Relaxed structures from a DFT study of Mg in place of Al paired with Hf in place of Al at the 180° domain wall on (11-20) in wurtzite AlN

They can include metastable forms and reference structures, such as a clean host or a free molecule. Learned potentials proposed many of the starting structures, and made any amorphous part.

The defect with the wall at one place (Al118HfMgN120), relaxed in r2SCAN+rVV10:
240
Lattice="9.9454 0 0 0 10.7515 0 -0.0003 2.6871 23.3518" pbc="T T T"
N 2.8 2.966 0.815
Al 4.713 2.977 0.815
N 7.771 2.966 0.815
Al 9.685 2.977 0.815
N 0.314 4.738 0.815
Al 2.228 4.728 0.816
N 5.285 4.74 0.815
Al 7.198 4.728 0.816
N 2.8 8.344 0.811
N 7.771 8.343 0.812
Al 4.713 8.354 0.812
Al 9.685 8.355 0.807
N 0.313 10.116 0.814
Al 2.227 10.105 0.814
N 5.285 10.117 0.814
Al 7.199 10.105 0.814
N 2.809 0.275 2.342
Al 4.699 0.273 2.333
N 7.782 0.274 2.343
Al 9.671 0.273 2.331
N 0.323 2.055 2.34
Al 2.213 2.059 2.333
N 5.295 2.057 2.344
Al 7.185 2.059 2.334
Al 4.699 5.648 2.334
N 7.782 5.65 2.343
Al 9.671 5.646 2.329
N 2.81 5.65 2.342
N 0.324 7.43 2.328
Al 2.214 7.434 2.326
N 5.296 7.432 2.34
Al 7.184 7.434 2.329
N 2.805 2.957 3.889
Al 4.702 2.958 3.888
N 7.777 2.956 3.89
Al 9.674 2.955 3.883
N 0.319 4.745 3.881
Al 2.216 4.747 3.885
N 5.291 4.749 3.89
Al 7.188 4.747 3.887
N 2.808 8.335 3.88
Al 4.703 8.335 3.882
N 7.776 8.334 3.885
Al 9.672 8.335 3.861
N 0.318 10.123 3.886
Al 2.216 10.124 3.885
N 5.29 10.126 3.89
Al 7.187 10.125 3.887
N 0.319 2.052 5.431
Al 2.217 2.061 5.435
N 5.29 2.06 5.44
Al 7.186 2.061 5.436
N 2.804 5.648 5.437
Al 4.702 5.645 5.436
N 7.778 5.646 5.439
Al 9.676 5.642 5.421
N 0.32 7.434 5.397
Al 2.218 7.438 5.419
N 5.292 7.437 5.435
Al 7.186 7.434 5.428
N 2.802 11.021 5.439
Al 4.7 11.023 5.436
N 7.779 11.02 5.44
Al 9.675 11.019 5.43
Al 9.666 8.329 6.918
N 2.808 2.957 6.986
Al 4.704 2.959 6.988
N 7.773 2.956 6.989
Al 9.669 2.956 6.966
N 0.319 4.73 6.959
Al 2.216 4.741 6.978
Al 7.186 4.747 6.985
N 5.293 4.751 6.988
N 2.815 8.342 6.969
Al 4.707 8.342 6.974
N 7.771 8.329 6.991
N 0.311 10.121 6.999
Al 2.216 10.13 6.988
N 5.293 10.13 6.99
Al 7.187 10.128 6.987
N 0.368 7.346 8.384
N 0.321 2.092 8.521
Al 2.212 2.076 8.544
N 5.295 2.064 8.542
Al 7.181 2.07 8.55
N 2.819 5.631 8.534
Al 4.703 5.635 8.546
N 7.776 5.65 8.545
Al 9.668 5.589 8.512
Al 2.261 7.407 8.489
N 5.264 7.44 8.542
Al 7.157 7.427 8.535
N 2.814 11.041 8.528
Al 4.699 11.035 8.537
N 7.772 11.026 8.543
Al 9.662 11.083 8.522
N 2.798 2.963 10.078
Al 4.712 2.978 10.077
N 7.77 2.967 10.074
Al 9.685 2.986 10.071
N 0.32 4.742 10.062
Al 2.232 4.729 10.076
N 5.278 4.742 10.073
Al 7.191 4.726 10.084
N 2.682 8.341 10.081
N 7.731 8.346 10.083
Hf 9.81 8.348 10.078
Al 4.675 8.353 10.075
N 5.236 10.121 10.08
Al 7.155 10.131 10.076
Al 2.28 10.184 10.095
N 0.355 10.305 10.087
Al 7.875 2.049 11.726
Al 2.91 2.068 11.74
N 4.818 2.074 11.715
N 9.791 2.115 11.717
N 2.328 5.638 11.717
N 7.274 5.629 11.725
Al 5.365 5.655 11.723
N 9.726 7.298 11.742
N 4.814 7.431 11.687
N 7.277 11.041 11.698
N 2.363 11.053 11.74
Al 5.369 11.057 11.735
Al 0.415 5.593 11.753
Al 2.897 7.409 11.756
Al 7.826 7.386 11.766
Al 0.446 11.127 11.775
Al 7.881 10.145 13.247
N 9.734 10.257 13.241
Al 0.42 2.962 13.282
N 2.313 2.964 13.264
Al 5.398 2.964 13.258
N 7.286 2.953 13.256
Al 2.905 4.749 13.269
N 4.793 4.748 13.254
Al 7.878 4.739 13.267
N 9.767 4.729 13.285
Mg 0.414 8.349 13.335
N 2.437 8.337 13.262
Al 5.371 8.34 13.257
N 7.28 8.342 13.263
Al 2.927 10.117 13.27
N 4.819 10.14 13.257
Al 2.904 2.059 14.818
N 4.801 2.067 14.806
Al 7.88 2.058 14.817
N 9.775 2.075 14.83
Al 0.407 5.645 14.846
N 2.314 5.643 14.814
Al 5.389 5.642 14.816
N 7.275 5.63 14.809
Al 2.913 7.439 14.815
N 4.817 7.43 14.817
Al 7.875 7.427 14.839
Al 0.409 11.031 14.81
N 2.315 11.024 14.812
Al 5.394 11.027 14.817
N 7.282 11.025 14.814
N 9.722 7.367 14.949
Al 0.42 2.952 16.378
N 2.318 2.955 16.366
Al 5.389 2.958 16.361
N 7.284 2.956 16.364
Al 2.9 4.749 16.364
N 4.797 4.746 16.364
Al 7.88 4.746 16.363
N 9.774 4.726 16.388
Al 0.409 8.317 16.388
N 2.315 8.332 16.369
Al 5.386 8.334 16.366
N 7.272 8.34 16.378
Al 2.896 10.122 16.36
N 4.794 10.126 16.36
Al 7.877 10.122 16.359
N 9.774 10.121 16.364
Al 0.413 5.646 17.92
N 2.313 5.645 17.916
Al 5.39 5.646 17.91
N 7.287 5.646 17.913
Al 2.901 7.437 17.915
N 4.798 7.434 17.917
Al 7.879 7.439 17.916
Al 0.417 11.015 17.912
N 2.314 11.021 17.915
Al 5.39 11.018 17.908
N 7.287 11.021 17.913
Al 2.905 12.81 17.913
N 4.802 12.81 17.912
Al 7.877 12.81 17.911
N 9.774 12.803 17.923
N 9.773 7.435 17.953
Al 0.419 2.956 19.461
N 2.317 2.957 19.464
Al 5.393 2.957 19.456
N 7.289 2.957 19.463
Al 2.906 4.748 19.458
N 4.803 4.748 19.463
Al 7.879 4.748 19.457
N 9.775 4.745 19.472
Al 0.421 8.334 19.475
N 2.318 8.334 19.47
Al 5.391 8.332 19.459
N 7.286 8.333 19.469
Al 2.906 10.123 19.457
N 4.803 10.124 19.462
Al 7.878 10.122 19.456
N 9.775 10.123 19.468
Al 0.424 5.647 21.015
N 2.314 5.649 21.011
Al 5.397 5.647 21.01
N 7.287 5.649 21.01
Al 2.912 7.433 21.014
N 4.801 7.431 21.012
Al 7.884 7.434 21.013
N 9.773 7.43 21.023
Al 0.425 11.024 21.01
N 2.315 11.026 21.009
Al 5.398 11.023 21.008
N 7.286 11.026 21.009
Al 2.911 12.809 21.01
N 4.801 12.807 21.009
Al 7.884 12.809 21.01
N 9.773 12.807 21.013
Al 0.413 2.977 22.529
N 2.328 2.966 22.538
Al 5.385 2.977 22.528
N 7.299 2.966 22.538
Al 2.9 4.728 22.529
N 4.814 4.739 22.538
Al 7.871 4.728 22.529
N 9.786 4.738 22.541
N 2.328 8.342 22.541
N 7.299 8.342 22.541
Al 0.413 8.353 22.534
Al 5.385 8.353 22.529
Al 2.9 10.104 22.527
N 4.815 10.115 22.536
Al 7.87 10.103 22.526
N 9.785 10.114 22.535

The defect with the wall at one place (Al118HfMgN120), relaxed in r2SCAN+rVV10:
240
Lattice="9.9454 0 0 0 10.7515 0 -0.0003 2.6871 23.3518" pbc="T T T"
N 2.806 2.966 0.817
Al 4.72 2.978 0.819
N 7.778 2.966 0.818
Al 9.692 2.978 0.817
N 0.32 4.738 0.817
Al 2.234 4.728 0.818
N 5.291 4.74 0.819
Al 7.205 4.728 0.819
N 2.807 8.343 0.814
N 7.778 8.343 0.816
Al 4.72 8.354 0.816
Al 9.692 8.355 0.811
N 0.32 10.116 0.816
Al 2.234 10.105 0.817
N 5.292 10.117 0.818
Al 7.205 10.105 0.818
N 2.815 0.274 2.345
Al 4.705 0.273 2.337
N 7.788 0.274 2.346
Al 9.677 0.273 2.334
N 0.329 2.055 2.343
Al 2.219 2.058 2.336
N 5.301 2.057 2.347
Al 7.191 2.059 2.337
N 2.816 5.65 2.345
Al 4.705 5.648 2.337
N 7.788 5.65 2.346
Al 9.678 5.647 2.332
N 0.33 7.431 2.333
Al 2.22 7.434 2.33
N 5.301 7.432 2.344
Al 7.19 7.434 2.333
N 2.81 2.957 3.892
Al 4.707 2.958 3.892
N 7.782 2.956 3.893
Al 9.68 2.956 3.886
N 0.324 4.745 3.884
Al 2.221 4.747 3.888
N 5.296 4.749 3.894
Al 7.192 4.747 3.89
N 2.812 8.334 3.884
Al 4.707 8.335 3.887
N 7.781 8.334 3.889
Al 9.677 8.335 3.867
N 0.323 10.123 3.889
Al 2.221 10.124 3.888
N 5.296 10.125 3.894
Al 7.192 10.125 3.89
N 0.323 2.054 5.434
Al 2.222 2.06 5.437
N 5.295 2.06 5.443
Al 7.191 2.06 5.439
N 2.808 5.647 5.44
Al 4.706 5.645 5.44
N 7.782 5.646 5.442
Al 9.679 5.642 5.423
N 0.323 7.433 5.405
Al 2.221 7.437 5.424
N 5.296 7.437 5.441
Al 7.189 7.434 5.431
N 2.807 11.02 5.441
Al 4.705 11.022 5.439
N 7.782 11.019 5.444
Al 9.679 11.02 5.432
Al 9.671 8.331 6.926
N 2.812 2.957 6.987
Al 4.707 2.957 6.992
N 7.779 2.956 6.991
Al 9.675 2.956 6.972
N 0.323 4.733 6.964
Al 2.221 4.743 6.983
N 5.296 4.75 6.993
Al 7.189 4.746 6.988
N 2.813 8.34 6.974
Al 4.704 8.34 6.981
N 7.775 8.329 6.995
N 0.316 10.122 6.999
Al 2.221 10.129 6.992
N 5.296 10.127 6.994
Al 7.19 10.128 6.992
N 0.366 7.367 8.409
N 0.322 2.091 8.526
Al 2.221 2.074 8.541
N 5.294 2.067 8.547
Al 7.187 2.069 8.547
N 2.813 5.627 8.541
Al 4.704 5.631 8.548
N 7.778 5.647 8.544
Al 9.675 5.593 8.511
Al 2.269 7.415 8.507
N 5.258 7.438 8.546
Al 7.144 7.421 8.525
N 2.812 11.034 8.533
Al 4.702 11.032 8.537
N 7.777 11.019 8.549
Al 9.674 11.076 8.521
N 2.811 2.96 10.095
Al 4.7 2.963 10.108
N 7.784 2.963 10.094
Al 9.674 2.964 10.096
N 0.322 4.738 10.078
Al 2.215 4.743 10.106
N 5.303 4.747 10.097
Al 7.19 4.747 10.11
N 2.749 8.344 10.089
Al 4.676 8.337 10.114
N 7.692 8.332 10.105
Hf 9.739 8.344 10.099
N 5.259 10.129 10.099
Al 2.271 10.182 10.119
Al 7.138 10.155 10.109
N 0.377 10.291 10.108
N 0.316 2.117 11.639
Al 2.231 2.062 11.644
N 5.287 2.075 11.635
Al 7.195 2.057 11.635
N 2.818 5.622 11.63
Al 4.718 5.647 11.64
N 7.772 5.645 11.641
N 0.394 7.296 11.64
N 5.256 7.427 11.64
N 7.749 11.04 11.617
Al 9.693 5.592 11.653
Al 2.286 7.396 11.687
Al 7.156 7.397 11.676
N 2.82 11.056 11.651
Al 4.726 11.062 11.653
Al 9.67 11.13 11.675
Al 0.422 2.981 13.308
N 2.337 2.966 13.283
Al 5.391 2.979 13.29
N 7.305 2.958 13.276
Al 2.908 4.728 13.291
N 4.825 4.743 13.279
Al 7.869 4.724 13.301
N 9.78 4.729 13.3
N 2.488 8.33 13.256
N 7.295 8.34 13.281
Al 5.345 8.359 13.297
Al 2.92 10.107 13.287
N 4.846 10.146 13.274
Al 7.877 10.119 13.286
N 9.756 10.246 13.269
Mg 0.401 8.361 13.355
Al 2.919 2.056 14.813
N 4.808 2.063 14.813
Al 7.896 2.057 14.814
N 9.784 2.073 14.832
Al 0.421 5.645 14.838
N 2.322 5.643 14.812
Al 5.402 5.645 14.818
N 7.282 5.636 14.817
Al 2.927 7.434 14.81
N 4.822 7.426 14.834
Al 7.887 7.427 14.833
Al 0.428 11.035 14.807
N 2.325 11.025 14.812
Al 5.409 11.03 14.816
N 7.29 11.03 14.821
N 9.731 7.363 14.95
Al 0.432 2.953 16.381
N 2.329 2.953 16.366
Al 5.401 2.959 16.366
N 7.296 2.956 16.364
Al 2.911 4.747 16.366
N 4.807 4.747 16.368
Al 7.892 4.746 16.368
N 9.786 4.727 16.387
Al 0.419 8.317 16.389
N 2.325 8.331 16.367
Al 5.399 8.336 16.375
N 7.285 8.341 16.379
Al 2.909 10.121 16.362
N 4.806 10.127 16.362
Al 7.89 10.123 16.364
N 9.787 10.123 16.366
Al 0.424 5.646 17.92
N 2.323 5.645 17.916
Al 5.4 5.646 17.913
N 7.297 5.647 17.916
Al 2.911 7.437 17.915
N 4.808 7.435 17.922
Al 7.889 7.44 17.918
Al 0.427 11.015 17.914
N 2.325 11.02 17.916
Al 5.401 11.019 17.911
N 7.297 11.022 17.916
Al 2.915 12.81 17.914
N 4.812 12.81 17.915
Al 7.887 12.811 17.913
N 9.784 12.804 17.924
N 9.784 7.435 17.954
Al 0.429 2.956 19.463
N 2.327 2.956 19.465
Al 5.402 2.958 19.459
N 7.299 2.957 19.465
Al 2.915 4.748 19.459
N 4.812 4.748 19.466
Al 7.889 4.748 19.46
N 9.785 4.745 19.473
Al 0.431 8.334 19.477
N 2.328 8.334 19.471
Al 5.401 8.333 19.463
N 7.296 8.334 19.472
Al 2.916 10.123 19.459
N 4.813 10.124 19.465
Al 7.888 10.123 19.46
N 9.785 10.124 19.47
Al 0.433 5.647 21.017
N 2.323 5.649 21.013
Al 5.406 5.647 21.013
N 7.295 5.649 21.013
Al 2.92 7.433 21.016
N 4.809 7.431 21.016
Al 7.892 7.434 21.016
N 9.781 7.43 21.025
Al 0.433 11.024 21.013
N 2.323 11.026 21.012
Al 5.406 11.023 21.012
N 7.295 11.026 21.012
Al 2.92 12.81 21.013
N 4.809 12.808 21.012
Al 7.892 12.81 21.013
N 9.782 12.807 21.015
Al 0.421 2.978 22.532
N 2.335 2.966 22.541
Al 5.393 2.977 22.531
N 7.307 2.966 22.541
Al 2.907 4.728 22.532
N 4.822 4.739 22.542
Al 7.879 4.728 22.532
N 9.793 4.738 22.543
N 2.336 8.342 22.543
N 7.307 8.342 22.544
Al 0.421 8.354 22.536
Al 5.393 8.353 22.533
Al 2.908 10.104 22.53
N 4.822 10.116 22.54
Al 7.878 10.104 22.53
N 9.793 10.115 22.539

The defect with the wall at one place (Al118HfMgN120), relaxed in r2SCAN+rVV10:
240
Lattice="9.9454 0 0 0 10.7515 0 -0.0003 2.6871 23.3518" pbc="T T T"
N 2.807 2.966 0.817
Al 4.721 2.978 0.818
N 7.778 2.966 0.818
Al 9.693 2.978 0.817
N 0.321 4.738 0.818
Al 2.235 4.728 0.819
N 5.292 4.74 0.818
Al 7.206 4.728 0.819
N 2.808 8.343 0.814
N 7.778 8.343 0.815
Al 4.721 8.354 0.816
Al 9.692 8.355 0.811
N 0.32 10.116 0.816
Al 2.235 10.105 0.816
N 5.292 10.117 0.817
Al 7.206 10.105 0.818
N 2.816 0.275 2.344
Al 4.705 0.273 2.336
N 7.788 0.274 2.346
Al 9.678 0.273 2.333
N 0.33 2.056 2.343
Al 2.219 2.059 2.336
N 5.302 2.057 2.347
Al 7.191 2.059 2.337
Al 4.705 5.648 2.337
N 7.788 5.65 2.346
Al 9.678 5.647 2.332
N 2.816 5.65 2.346
N 0.33 7.431 2.333
Al 2.22 7.434 2.33
N 5.302 7.432 2.344
Al 7.19 7.434 2.333
N 2.81 2.958 3.892
Al 4.707 2.958 3.892
N 7.782 2.957 3.894
Al 9.68 2.956 3.886
N 0.324 4.746 3.885
Al 2.221 4.748 3.889
N 5.296 4.75 3.894
Al 7.192 4.747 3.89
N 2.812 8.335 3.884
Al 4.708 8.335 3.886
N 7.781 8.334 3.889
Al 9.677 8.335 3.867
N 0.323 10.124 3.889
Al 2.222 10.125 3.887
N 5.296 10.126 3.893
Al 7.192 10.125 3.891
N 0.323 2.055 5.435
Al 2.222 2.062 5.437
N 5.295 2.061 5.444
Al 7.191 2.061 5.44
N 2.808 5.648 5.441
Al 4.706 5.645 5.44
N 7.781 5.646 5.443
Al 9.679 5.643 5.424
N 0.323 7.434 5.405
Al 2.221 7.438 5.423
N 5.296 7.437 5.439
Al 7.189 7.435 5.432
N 2.807 11.021 5.44
Al 4.706 11.023 5.439
N 7.782 11.02 5.445
Al 9.679 11.021 5.431
Al 9.671 8.333 6.925
N 2.812 2.959 6.987
Al 4.707 2.958 6.992
N 7.778 2.956 6.993
Al 9.675 2.958 6.972
N 0.323 4.735 6.965
Al 2.22 4.744 6.984
Al 7.188 4.747 6.989
N 5.295 4.75 6.993
N 2.812 8.341 6.972
Al 4.704 8.341 6.979
N 7.775 8.33 6.997
N 0.315 10.124 6.997
Al 2.22 10.131 6.989
N 5.296 10.128 6.994
Al 7.19 10.128 6.994
N 0.364 7.37 8.41
N 0.322 2.092 8.527
Al 2.221 2.078 8.543
N 5.295 2.067 8.547
N 2.811 5.63 8.544
Al 4.703 5.63 8.55
N 7.777 5.648 8.545
Al 9.675 5.594 8.515
Al 2.268 7.418 8.506
N 5.257 7.437 8.541
Al 7.144 7.422 8.527
N 2.814 11.037 8.528
Al 4.705 11.033 8.539
Al 9.674 11.077 8.521
Al 7.188 2.071 8.551
N 7.777 11.021 8.553
N 2.807 2.958 10.099
Al 4.705 2.959 10.106
N 7.778 2.956 10.101
Al 9.674 2.966 10.095
N 0.314 4.748 10.085
Al 2.214 4.746 10.106
N 5.297 4.75 10.099
Al 7.19 4.747 10.108
N 2.75 8.346 10.087
Al 4.683 8.338 10.103
N 7.683 8.328 10.109
Hf 9.733 8.34 10.099
N 5.261 10.135 10.101
Al 2.272 10.187 10.107
Al 7.146 10.158 10.113
N 0.372 10.287 10.103
N 5.245 7.428 11.648
N 0.324 2.12 11.652
Al 2.214 2.078 11.671
N 5.303 2.072 11.655
Al 7.188 2.068 11.672
N 2.824 5.619 11.659
Al 4.702 5.629 11.667
N 7.778 5.642 11.66
Al 9.672 5.589 11.687
N 0.414 7.304 11.654
Al 2.273 7.407 11.691
Al 7.136 7.418 11.721
Al 4.707 11.042 11.68
N 7.777 11.026 11.653
N 2.832 11.053 11.658
Al 9.673 11.104 11.702
N 2.806 2.965 13.2
Al 4.719 2.98 13.196
N 7.774 2.959 13.2
Al 9.69 2.977 13.215
N 0.315 4.728 13.22
Al 2.227 4.726 13.206
N 5.29 4.742 13.194
Al 7.202 4.724 13.208
N 7.662 8.314 13.226
N 2.798 8.36 13.199
Al 4.732 8.363 13.211
Al 2.227 10.14 13.193
N 5.278 10.136 13.194
Al 7.205 10.088 13.203
N 0.352 10.256 13.178
Mg 9.765 8.357 13.265
Al 2.912 2.043 14.844
Al 7.876 2.037 14.845
N 4.827 2.061 14.829
N 9.788 2.064 14.848
N 7.292 5.637 14.839
N 2.335 5.651 14.832
Al 5.385 5.667 14.84
Al 2.889 7.424 14.842
N 4.802 7.427 14.836
Al 7.884 7.407 14.848
N 2.354 11.035 14.847
Al 5.388 11.044 14.837
N 7.302 11.028 14.831
Al 0.43 11.057 14.839
Al 0.412 5.652 14.871
N 9.754 7.357 14.971
Al 0.435 2.952 16.374
N 2.326 2.961 16.368
Al 5.406 2.962 16.36
N 7.293 2.957 16.369
Al 2.917 4.748 16.362
N 4.805 4.745 16.366
Al 7.894 4.742 16.363
N 9.781 4.718 16.391
Al 0.423 8.322 16.391
N 2.321 8.339 16.375
Al 5.402 8.334 16.36
N 7.284 8.336 16.377
Al 2.92 10.121 16.365
N 4.81 10.121 16.364
Al 7.893 10.114 16.355
N 9.784 10.121 16.364
Al 0.424 5.646 17.922
N 2.324 5.645 17.915
Al 5.402 5.646 17.913
N 7.299 5.643 17.916
Al 2.913 7.436 17.918
N 4.81 7.435 17.916
Al 7.89 7.437 17.918
Al 0.429 11.014 17.915
N 2.327 11.02 17.918
Al 5.405 11.019 17.911
N 7.301 11.018 17.912
Al 2.917 12.81 17.915
N 4.814 12.81 17.912
Al 7.89 12.808 17.915
N 9.787 12.803 17.923
N 9.784 7.435 17.956
Al 0.43 2.955 19.462
N 2.328 2.957 19.465
Al 5.403 2.957 19.457
N 7.3 2.956 19.465
Al 2.916 4.748 19.459
N 4.813 4.747 19.464
Al 7.89 4.747 19.46
N 9.786 4.744 19.473
Al 0.432 8.333 19.478
N 2.329 8.334 19.472
Al 5.402 8.332 19.459
N 7.297 8.332 19.471
Al 2.918 10.123 19.46
N 4.814 10.124 19.463
Al 7.889 10.121 19.458
N 9.786 10.123 19.47
Al 0.434 5.646 21.017
N 2.324 5.649 21.013
Al 5.407 5.646 21.012
N 7.296 5.648 21.013
Al 2.922 7.433 21.016
N 4.81 7.43 21.013
Al 7.893 7.433 21.016
N 9.782 7.43 21.026
Al 0.434 11.024 21.013
N 2.324 11.026 21.012
Al 5.408 11.023 21.011
N 7.296 11.025 21.011
Al 2.921 12.809 21.012
N 4.811 12.807 21.011
Al 7.893 12.809 21.013
N 9.783 12.806 21.015
Al 0.422 2.977 22.531
N 2.336 2.966 22.54
Al 5.394 2.977 22.53
N 7.308 2.965 22.541
Al 2.908 4.728 22.531
N 4.822 4.739 22.541
Al 7.88 4.727 22.532
N 9.794 4.738 22.543
N 2.337 8.342 22.543
N 7.307 8.341 22.543
Al 0.422 8.353 22.537
Al 5.394 8.352 22.532
Al 2.909 10.104 22.53
N 4.823 10.115 22.539
Al 7.879 10.103 22.529
N 9.794 10.115 22.538

The defect with the wall at one place (Al118HfMgN120), relaxed in r2SCAN+rVV10:
240
Lattice="9.9454 0 0 0 10.7515 0 -0.0003 2.6871 23.3518" pbc="T T T"
N 2.807 2.966 0.817
Al 4.721 2.978 0.819
N 7.779 2.966 0.818
Al 9.693 2.978 0.817
N 0.321 4.739 0.817
Al 2.235 4.728 0.819
N 5.293 4.74 0.818
Al 7.207 4.728 0.818
N 2.808 8.344 0.814
N 7.779 8.343 0.815
Al 4.721 8.355 0.816
Al 9.693 8.355 0.811
N 0.321 10.117 0.816
Al 2.235 10.105 0.817
N 5.293 10.117 0.817
Al 7.207 10.105 0.818
N 2.816 0.275 2.345
Al 4.705 0.273 2.337
N 7.788 0.274 2.347
Al 9.678 0.273 2.334
N 0.33 2.056 2.344
Al 2.22 2.059 2.336
N 5.302 2.057 2.347
Al 7.191 2.059 2.337
N 2.816 5.65 2.346
Al 4.705 5.648 2.337
N 7.788 5.65 2.346
Al 9.678 5.647 2.332
N 0.33 7.431 2.333
Al 2.22 7.434 2.33
N 5.302 7.433 2.344
Al 7.191 7.434 2.333
N 2.81 2.957 3.892
Al 4.707 2.958 3.892
N 7.782 2.956 3.894
Al 9.679 2.956 3.886
N 0.324 4.746 3.885
Al 2.221 4.747 3.889
N 5.295 4.749 3.894
Al 7.192 4.747 3.89
N 2.811 8.335 3.885
Al 4.707 8.335 3.887
N 7.781 8.334 3.889
Al 9.677 8.335 3.868
N 0.323 10.124 3.889
Al 2.221 10.124 3.888
N 5.295 10.126 3.894
Al 7.192 10.125 3.891
N 0.323 2.054 5.436
Al 2.221 2.061 5.438
N 5.294 2.06 5.444
Al 7.19 2.06 5.44
N 2.807 5.648 5.442
Al 4.705 5.645 5.44
N 7.781 5.646 5.442
Al 9.678 5.643 5.425
N 0.322 7.434 5.406
Al 2.22 7.437 5.425
N 5.295 7.437 5.44
Al 7.188 7.435 5.431
N 2.806 11.021 5.442
Al 4.705 11.022 5.44
N 7.781 11.019 5.446
Al 9.678 11.021 5.433
Al 9.669 8.332 6.927
N 2.81 2.958 6.989
Al 4.706 2.957 6.993
N 7.777 2.956 6.993
Al 9.674 2.957 6.973
N 0.321 4.734 6.966
Al 2.219 4.743 6.986
N 5.293 4.75 6.993
Al 7.187 4.746 6.988
N 2.811 8.34 6.975
Al 4.702 8.34 6.98
N 7.774 8.33 6.995
N 0.314 10.123 6.999
Al 2.219 10.13 6.991
N 5.295 10.127 6.995
Al 7.189 10.128 6.995
N 0.362 7.368 8.412
N 0.321 2.092 8.529
Al 2.22 2.076 8.544
N 5.293 2.066 8.547
N 2.809 5.628 8.545
N 7.774 5.647 8.544
Al 9.672 5.593 8.515
Al 2.265 7.416 8.508
N 5.254 7.437 8.542
Al 7.141 7.422 8.524
N 2.812 11.035 8.531
Al 4.703 11.031 8.54
Al 9.672 11.077 8.523
Al 7.187 2.07 8.55
Al 4.701 5.629 8.55
N 7.775 11.021 8.553
N 2.806 2.956 10.1
Al 4.703 2.957 10.108
N 7.778 2.958 10.099
Al 9.674 2.964 10.099
N 0.312 4.747 10.087
Al 2.213 4.746 10.11
N 5.295 4.748 10.099
Al 7.189 4.748 10.109
N 2.742 8.344 10.092
Al 4.676 8.336 10.105
N 7.682 8.329 10.102
Hf 9.733 8.338 10.104
N 5.259 10.133 10.102
Al 2.269 10.185 10.113
Al 7.145 10.159 10.114
N 0.369 10.286 10.106
N 0.32 2.122 11.659
Al 2.216 2.077 11.669
N 5.296 2.075 11.658
Al 7.19 2.072 11.665
N 2.817 5.613 11.662
Al 4.7 5.624 11.664
N 7.772 5.641 11.659
Al 9.674 5.589 11.685
N 0.404 7.312 11.668
Al 2.271 7.408 11.699
N 5.23 7.43 11.65
Al 7.125 7.421 11.7
N 2.824 11.043 11.666
Al 4.704 11.039 11.676
N 7.773 11.027 11.654
Al 9.678 11.1 11.704
N 2.814 2.959 13.22
Al 4.703 2.962 13.227
N 7.785 2.958 13.216
Al 9.675 2.963 13.245
N 0.323 4.733 13.239
Al 2.214 4.742 13.236
N 5.304 4.745 13.214
Al 7.191 4.744 13.233
N 2.807 8.344 13.234
Al 4.706 8.344 13.242
N 7.652 8.329 13.207
Al 2.212 10.144 13.231
N 5.282 10.14 13.214
Al 7.177 10.115 13.226
N 0.361 10.252 13.204
Mg 9.681 8.344 13.3
Al 7.206 2.037 14.749
N 5.292 2.06 14.748
N 2.819 5.642 14.747
Al 4.721 5.661 14.749
Al 7.189 7.414 14.747
N 7.774 11.026 14.749
Al 9.698 11.052 14.748
Al 2.226 2.043 14.754
N 0.311 2.07 14.772
N 7.766 5.644 14.757
Al 9.691 5.657 14.779
Al 2.223 7.406 14.778
N 5.268 7.425 14.767
N 2.813 11.04 14.761
Al 4.718 11.05 14.75
N 0.357 7.352 14.887
Al 0.419 2.977 16.404
N 2.337 2.968 16.389
Al 5.392 2.976 16.389
N 7.303 2.957 16.386
Al 2.909 4.73 16.388
N 4.825 4.739 16.387
Al 7.87 4.721 16.395
N 9.775 4.721 16.408
Al 0.438 8.343 16.422
N 7.299 8.337 16.387
N 2.363 8.357 16.406
Al 5.384 8.353 16.394
Al 2.916 10.113 16.393
N 4.831 10.124 16.382
Al 7.882 10.096 16.383
N 9.796 10.112 16.384
Al 2.922 2.06 17.911
Al 5.407 5.648 17.911
N 7.295 5.649 17.919
Al 0.43 5.651 17.909
N 2.324 5.652 17.913
Al 2.926 7.438 17.918
N 4.814 7.431 17.925
Al 7.894 7.435 17.911
N 9.781 7.434 17.947
Al 0.435 11.019 17.908
N 2.326 11.029 17.919
Al 5.412 11.023 17.908
N 7.301 11.021 17.914
N 4.812 12.807 17.916
Al 7.895 12.806 17.909
N 9.784 12.801 17.924
Al 0.432 2.958 19.463
N 2.329 2.958 19.465
Al 5.406 2.959 19.46
N 7.302 2.956 19.463
Al 2.917 4.75 19.459
N 4.814 4.749 19.465
Al 7.894 4.747 19.461
N 9.79 4.748 19.469
Al 0.433 8.334 19.476
N 2.331 8.334 19.474
Al 5.407 8.335 19.465
N 7.302 8.333 19.468
Al 2.92 10.124 19.461
N 4.817 10.126 19.463
Al 7.894 10.122 19.459
N 9.79 10.125 19.467
Al 0.435 5.647 21.014
Al 5.408 5.647 21.012
N 7.298 5.649 21.012
N 2.326 5.651 21.013
Al 2.923 7.435 21.017
N 4.812 7.432 21.015
Al 7.895 7.434 21.014
N 9.784 7.431 21.022
Al 0.436 11.024 21.012
N 2.326 11.027 21.012
Al 5.409 11.023 21.011
N 7.298 11.026 21.01
Al 2.922 12.811 21.012
N 4.812 12.808 21.011
Al 7.895 12.81 21.012
N 9.784 12.808 21.014
Al 0.423 2.978 22.531
N 2.337 2.966 22.541
Al 5.395 2.978 22.531
N 7.309 2.965 22.541
Al 2.909 4.728 22.531
N 4.824 4.74 22.541
Al 7.881 4.728 22.532
N 9.795 4.739 22.542
N 2.338 8.343 22.544
N 7.309 8.341 22.543
Al 0.423 8.354 22.535
Al 5.395 8.353 22.533
Al 2.91 10.105 22.53
N 4.824 10.116 22.54
Al 7.88 10.103 22.529
N 9.795 10.116 22.538
